Relaxed point defects in Ca4Nb2O9 (P21/c)

Each is one defect in a periodic cell, named by the atoms that it adds and removes. Nearby atoms may have rearranged, and its site needn't be the most stable one. Unless it was free, the lattice is the bulk crystal's, which may come from another functional.

One O vacancy (Ca32Nb16O71), relaxed in HSE06:
119
Lattice="0 11.0429 0 -9.8148 -5.5215 0.0088 0.2883 0 14.1317" pbc="T T T"
Ca -4.948 -2.729 0.007
Ca -0.05 5.539 0.01
O -8.627 -3.696 0.737
O -8.668 1.836 0.743
Ca -6.852 0.092 1.073
O -1.981 0.629 1.082
O -1.999 6.163 1.076
Ca -6.867 5.59 1.155
O -3.57 -1.591 1.414
O -4.721 0.986 1.433
O -3.577 3.937 1.395
O -4.74 6.507 1.429
O -6.527 -2.098 1.518
Ca -1.543 2.88 1.54
O -6.525 3.394 1.514
Ca -1.534 8.405 1.533
O -9.115 -1.109 1.827
O -9.092 4.425 1.819
Nb -8.164 -2.705 2.29
Nb -3.331 0.07 2.304
Nb -8.168 2.806 2.288
Nb -3.344 5.595 2.302
O -7.237 1.21 3.09
O -7.233 6.743 3.105
Ca -5.041 -2.754 3.255
O -0.079 2.266 3.291
Ca -5.038 2.763 3.254
O -0.073 7.794 3.298
O -1.955 -1.112 3.544
O -2.888 1.649 3.531
O -1.967 4.404 3.536
O -2.89 7.174 3.524
O -4.766 -0.489 3.773
Ca -9.632 -0.001 3.826
O -4.771 5.031 3.762
Ca -9.619 5.525 3.827
O -7.427 -1.554 3.991
O -7.426 3.986 3.975
Nb -6.499 0.047 4.786
Nb -1.516 2.825 4.766
Nb -6.497 5.582 4.797
Nb -1.509 8.354 4.77
O -5.567 1.663 5.251
O -5.535 7.173 5.251
Ca -3.311 0.124 5.536
Ca -3.322 5.635 5.533
O -8.14 0.636 5.563
O -0.125 3.746 5.626
O -8.13 6.177 5.578
O -1.282 6.683 5.646
O -0.108 9.26 5.636
O -1.262 1.163 5.658
Ca -7.783 2.834 5.939
Ca -7.818 -2.659 6.012
O -2.859 3.386 5.993
O -2.847 8.923 5.999
O -5.997 -0.92 6.335
O -5.999 4.592 6.331
Ca -4.807 -2.741 7.062
Ca 0.114 0.003 7.078
Ca -4.812 2.77 7.085
Ca 0.082 5.526 7.065
O -3.591 0.952 7.804
O -3.64 6.471 7.813
O -6.757 -3.338 8.135
O -6.785 2.141 8.118
Ca -1.805 2.7 8.15
Ca -1.85 8.22 8.163
O -9.495 -3.72 8.507
O -8.348 -1.128 8.476
O -9.578 1.769 8.52
O -8.295 4.394 8.535
O -1.457 -0.625 8.596
Ca -6.299 -0.109 8.61
O -1.499 4.897 8.573
Ca -6.272 5.481 8.613
O -4.05 -1.625 8.877
O -4.084 3.888 8.903
Nb -8.147 2.675 9.314
Nb -8.103 -2.8 9.377
Nb -3.095 -0.029 9.359
Nb -3.137 5.494 9.368
O -2.212 1.597 10.163
O -2.198 7.099 10.162
Ca 0.09 -0.002 10.329
Ca -0.019 5.548 10.313
O -4.842 0.517 10.36
O -4.84 6.038 10.384
O -7.65 -4.327 10.605
O -6.732 -1.588 10.611
O -7.653 1.159 10.574
O -9.548 -2.222 10.84
O -9.582 3.247 10.811
Ca -4.481 2.749 10.888
Ca -4.571 8.329 10.89
O -2.41 -1.182 11.056
O -2.384 4.332 11.062
Nb -6.268 -0.013 11.822
Nb -1.457 8.253 11.839
Nb -1.428 2.732 11.854
Nb -6.243 5.559 11.902
O -0.484 1.129 12.299
O -0.514 6.649 12.325
Ca -8.086 -2.786 12.597
Ca -8.13 2.624 12.588
O -3.094 7.656 12.635
O -4.892 -0.914 12.729
O -6.036 1.672 12.678
O -3.06 2.135 12.656
O -4.888 4.55 12.683
O -6.026 7.278 12.66
O -7.612 4.887 13.005
O -7.624 -0.552 13.061
Ca -2.746 -0.067 13.067
Ca -2.746 5.461 13.061
O -0.923 3.704 13.404
O -0.947 9.241 13.391
Ca 0.26 0.014 14.118
Ca -4.671 2.773 14.127
